Relaxed crystal structures

LiZnVS4 (I-4), relaxed in r2SCAN+rVV10:
{"group": "I-4", "cell": {"a": 5.528, "c": 9.921}, "sites": [["Li", "2a", 0, 0, 0], ["Zn", "2b", 0, 0, 0.5], ["V", "2c", 0, 0.5, 0.25], ["S", "8g", 0.2753, 0.2404, 0.8657]]}

LiInSiTe4 (I-4), relaxed in r2SCAN+rVV10:
{"group": "I-4", "cell": {"a": 6.503, "c": 10.988}, "sites": [["Li", "2a", 0, 0, 0], ["In", "2b", 0, 0, 0.5], ["Si", "2c", 0, 0.5, 0.25], ["Te", "8g", 0.2558, 0.2378, 0.8584]]}

LiAlSnTe4 (I-4), relaxed in r2SCAN+rVV10:
{"group": "I-4", "cell": {"a": 6.279, "c": 11.727}, "sites": [["Li", "2a", 0, 0, 0], ["Al", "2b", 0, 0, 0.5], ["Sn", "2c", 0, 0.5, 0.25], ["Te", "8g", 0.2412, 0.2769, 0.8717]]}

LiInSnTe4 (I-4), relaxed in r2SCAN+rVV10:
{"group": "I-4", "cell": {"a": 6.278, "c": 12.159}, "sites": [["Li", "2a", 0, 0, 0], ["Sn", "2b", 0, 0, 0.5], ["In", "2c", 0, 0.5, 0.25], ["Te", "8g", 0.2258, 0.2764, 0.864]]}

LiGaSiTe4 (I-4), relaxed in r2SCAN+rVV10:
{"group": "I-4", "cell": {"a": 5.781, "c": 12.61}, "sites": [["Ga", "2a", 0, 0, 0], ["Si", "2b", 0, 0, 0.5], ["Li", "2c", 0, 0.5, 0.25], ["Te", "8g", 0.2418, 0.2779, 0.8739]]}

LiGaSiTe4 (I-4), relaxed in r2SCAN+rVV10:
{"group": "I-4", "cell": {"a": 6.162, "c": 11.193}, "sites": [["Li", "2a", 0, 0, 0], ["Si", "2b", 0, 0, 0.5], ["Ga", "2c", 0, 0.5, 0.25], ["Te", "8g", 0.2543, 0.2794, 0.8667]]}
